Relaxed surfaces of Cs3Li2SiSe2 (P-42m)

Miller indices refer to the conventional cell with roughly a = 6.7 Å, c = 22.4 Å. A slab's termination, or an adsorbate's site, needn't be the most stable one. Unless it was free, the lattice is the bulk crystal's, which may come from another functional.

A (001) slab (12 Cs, 8 Li, 8 Se and 4 Si atoms), relaxed in r2SCAN+rVV10 with the first 16 atoms held:
32
Lattice="6.6843 0 0 0 6.6843 0 0 0 36.2438" pbc="T T F"
Cs 5.023 1.662 13.508
Cs 1.662 5.023 13.508
Cs 1.662 1.662 15.931
Cs 5.023 5.023 15.931
Se 5.003 1.681 17.305
Se 1.681 5.003 17.305
Li 0 0 18.633
Li 3.342 0 18.599
Li 0 3.342 18.599
Li 3.342 3.342 18.56
Se 1.644 1.644 19.895
Se 5.04 5.04 19.895
Cs 4.909 1.775 21.249
Cs 1.775 4.909 21.249
Cs 1.286 1.286 23.731
Cs 5.398 5.398 23.731
Cs 1.672 1.672 8.187
Cs 5.013 5.013 8.187
Se 5.013 1.671 9.548
Se 1.671 5.013 9.548
Li 0 0 10.838
Li 3.342 0 10.841
Li 0 3.342 10.841
Li 3.342 3.342 10.841
Se 1.672 1.672 12.131
Se 5.012 5.012 12.131
Si 4.202 2.482 25.061
Si 2.482 4.202 25.061
Si 2.48 2.48 26.736
Si 4.204 4.204 26.736
Cs 5.397 1.288 28.04
Cs 1.288 5.397 28.04

A (001) slab (12 Cs, 8 Li, 8 Se and 4 Si atoms), relaxed in r2SCAN+rVV10:
32
Lattice="6.6843 0 0 0 6.6843 0 0 0 36.3031" pbc="T T F"
Cs 1.657 1.657 8.211
Cs 5.027 5.027 8.211
Se 5.003 1.682 9.571
Se 1.682 5.003 9.571
Li 3.342 3.342 10.822
Li 0 0 10.904
Li 3.342 0 10.867
Li 0 3.342 10.867
Se 1.645 1.645 12.159
Se 5.039 5.039 12.159
Cs 4.911 1.774 13.511
Cs 1.774 4.911 13.511
Cs 1.286 1.286 15.99
Cs 5.398 5.398 15.99
Si 4.201 2.483 17.313
Si 2.483 4.201 17.313
Si 2.483 2.483 18.99
Si 4.201 4.201 18.99
Cs 5.398 1.286 20.313
Cs 1.286 5.398 20.313
Cs 1.774 1.774 22.792
Cs 4.911 4.911 22.792
Se 5.039 1.645 24.145
Se 1.645 5.039 24.145
Li 0 0 25.399
Li 3.342 0 25.437
Li 0 3.342 25.437
Li 3.342 3.342 25.481
Se 1.682 1.682 26.732
Se 5.003 5.003 26.732
Cs 5.027 1.657 28.093
Cs 1.657 5.027 28.093

A (001) slab (24 Cs, 16 Li, 16 Se and 8 Si atoms), relaxed in r2SCAN+rVV10 with the first 38 atoms held:
64
Lattice="6.6843 0 0 0 6.6843 0 0 0 58.5895" pbc="T T F"
Se 5.003 1.681 17.305
Se 1.681 5.003 17.305
Li 0 0 18.633
Li 3.342 0 18.599
Li 0 3.342 18.599
Li 3.342 3.342 18.56
Se 1.644 1.644 19.895
Se 5.04 5.04 19.895
Cs 4.909 1.775 21.249
Cs 1.775 4.909 21.249
Cs 1.286 1.286 23.731
Cs 5.398 5.398 23.731
Si 4.2 2.484 25.054
Si 2.484 4.2 25.054
Si 2.484 2.484 26.731
Si 4.2 4.2 26.731
Cs 5.398 1.286 28.054
Cs 1.286 5.398 28.054
Cs 1.775 1.775 30.536
Cs 4.909 4.909 30.536
Se 5.04 1.644 31.89
Se 1.644 5.04 31.89
Li 0 0 33.152
Li 3.342 0 33.186
Li 0 3.342 33.186
Li 3.342 3.342 33.225
Se 1.681 1.681 34.48
Se 5.003 5.003 34.48
Cs 5.023 1.662 35.854
Cs 1.662 5.023 35.854
Cs 1.662 1.662 38.277
Cs 5.023 5.023 38.277
Se 5.003 1.681 39.651
Se 1.681 5.003 39.651
Li 3.342 0 40.945
Li 0 3.342 40.945
Li 3.342 3.342 40.906
Li 0 0 40.979
Cs 1.671 1.671 8.196
Cs 5.013 5.013 8.196
Se 5.014 1.67 9.559
Se 1.67 5.014 9.559
Li 0 0 10.85
Li 3.342 0 10.849
Li 0 3.342 10.849
Li 3.342 3.342 10.848
Se 1.67 1.67 12.135
Se 5.014 5.014 12.135
Cs 5.009 1.675 13.512
Cs 1.675 5.009 13.512
Cs 1.658 1.658 15.931
Cs 5.026 5.026 15.931
Se 1.645 1.645 42.239
Se 5.039 5.039 42.239
Cs 4.909 1.775 43.593
Cs 1.775 4.909 43.593
Cs 1.292 1.292 46.063
Cs 5.393 5.393 46.063
Si 4.201 2.483 47.405
Si 2.483 4.201 47.405
Si 2.481 2.481 49.079
Si 4.203 4.203 49.079
Cs 5.398 1.287 50.391
Cs 1.287 5.398 50.391
